Relaxed structures: Cmcm FeAl6(001) on I4/m Hf5Te4(110)

6 cells of FeAl6(001) on 5 of Hf5Te4(110), with [1-10] along [1-13]; the film is strained by +4.2% and −3.3% in the plane and −0.2% along its normal. The learned potential PET-MAD placed the film on the substrate, for up to three pairs of terminations. DFT then relaxed up to 6 Å on each side of the interface, with the rest of the substrate held and the rest of the film rigid, and the same atoms of each slab alone.

The strained slab of Cmcm FeAl6(001) alone (108 Al and 18 Fe atoms), relaxed in r2SCAN+rVV10:
126
Lattice="5.6602 7.5406 0 -13.2071 7.5406 0 0 0 25.6" pbc="T T F"
Al -6.899 4.782 6.561
Al -3.957 8.314 6.912
Al -9.047 7.549 7.414
Al -6.295 11.381 7.504
Al -2.772 1.606 7.653
Al -0.304 2.846 7.702
Al 0.135 5.381 7.693
Al 2.551 6.605 7.702
Al -6.459 8.564 7.776
Al -8.645 10.062 7.836
Al -3.634 12.32 7.824
Al -5.785 13.877 7.806
Al 2.271 3.86 7.948
Al -4.802 5.883 7.865
Al 5.087 7.65 7.937
Al -2.021 9.927 7.863
Al 0.52 10.462 7.925
Al -2.237 6.52 7.977
Al 0 7.883 8.635
Al -2.832 4.022 8.731
Al -11.466 8.901 8.712
Al -8.633 12.661 8.715
Al -7.266 6.238 8.857
Al -4.494 10.058 8.905
Al -9.81 6.925 10.017
Fe 3.754 7.211 10.041
Fe -7.883 8.429 9.985
Fe -5.092 12.221 10.025
Al -1.07 1.958 10.098
Fe 0.914 3.447 10.051
Al -5.447 4.469 10.144
Al 1.754 5.742 10.1
Fe -3.442 5.945 10.145
Al -5.263 7.744 10.148
Al -2.604 8.247 10.055
Fe -0.632 9.721 10.125
Al -7.016 10.705 10.074
Al 1.904 9.119 10.238
Al -2.457 11.528 10.202
Al -0.913 5.318 10.266
Al -9.707 10.38 10.298
Al -6.863 14.157 10.288
Al -2.974 4.006 11.439
Al -7.37 6.53 11.448
Al -0.131 7.75 11.372
Al -11.783 9.043 11.4
Al -8.955 12.815 11.401
Al -4.552 10.322 11.493
Al -9.242 8.417 12.233
Al -6.42 12.207 12.247
Al -3.914 12.828 12.25
Al -0.424 3.393 12.261
Al 2.057 4.035 12.277
Al -4.819 5.915 12.283
Al -2.329 6.541 12.292
Al 2.401 7.175 12.256
Al 4.89 7.795 12.277
Al -6.734 9.026 12.25
Al -1.991 9.661 12.271
Al 0.494 10.28 12.302
Al -2.594 2.143 13.122
Al -6.997 4.657 13.122
Al 0.236 5.913 13.122
Al -11.399 7.17 13.122
Al -4.167 8.427 13.122
Al -8.569 10.94 13.122
Fe 0.698 3.963 14.405
Al -1.873 4.602 14.359
Fe -3.705 6.477 14.405
Al -6.275 7.116 14.359
Fe 3.528 7.734 14.405
Al 0.957 8.373 14.359
Fe -8.107 8.99 14.405
Al -10.678 9.629 14.359
Fe -0.875 10.247 14.405
Al -3.445 10.886 14.359
Fe -5.277 12.761 14.405
Al -7.848 13.4 14.359
Al -0.115 1.653 14.508
Al -4.518 4.167 14.508
Al 2.715 5.424 14.508
Al -8.92 6.68 14.508
Al -1.687 7.937 14.508
Al -6.09 10.45 14.508
Al -2.64 2.169 15.811
Al -7.042 4.683 15.811
Al 0.19 5.939 15.811
Al -11.445 7.196 15.811
Al -4.212 8.453 15.811
Al -8.614 10.967 15.811
Al 2 3.749 16.527
Al -2.402 6.262 16.527
Al 4.831 7.519 16.527
Al -6.804 8.776 16.527
Al 0.428 10.033 16.527
Al -3.974 12.546 16.527
Al -0.534 3.499 16.569
Al -4.936 6.012 16.569
Al 2.296 7.269 16.569
Al -9.338 8.526 16.569
Al -2.106 9.783 16.569
Al -6.508 12.296 16.569
Al -3.26 3.836 17.841
Al -7.663 6.35 17.841
Al -0.43 7.606 17.841
Al -12.065 8.863 17.841
Al -4.833 10.12 17.841
Al -9.235 12.633 17.841
Fe 0.814 3.523 18.545
Fe -3.588 6.037 18.545
Fe 3.645 7.294 18.545
Fe -7.99 8.551 18.545
Fe -0.758 9.807 18.545
Fe -5.16 12.321 18.545
Al -1.23 2.057 18.752
Al -5.633 4.571 18.752
Al -1.122 5.1 18.804
Al 1.6 5.827 18.752
Al -10.035 7.084 18.752
Al -5.525 7.613 18.804
Al -2.803 8.341 18.752
Al 1.708 8.87 18.804
Al -9.927 10.127 18.804
Al -7.205 10.854 18.752
Al -2.695 11.383 18.804
Al -7.097 13.897 18.804
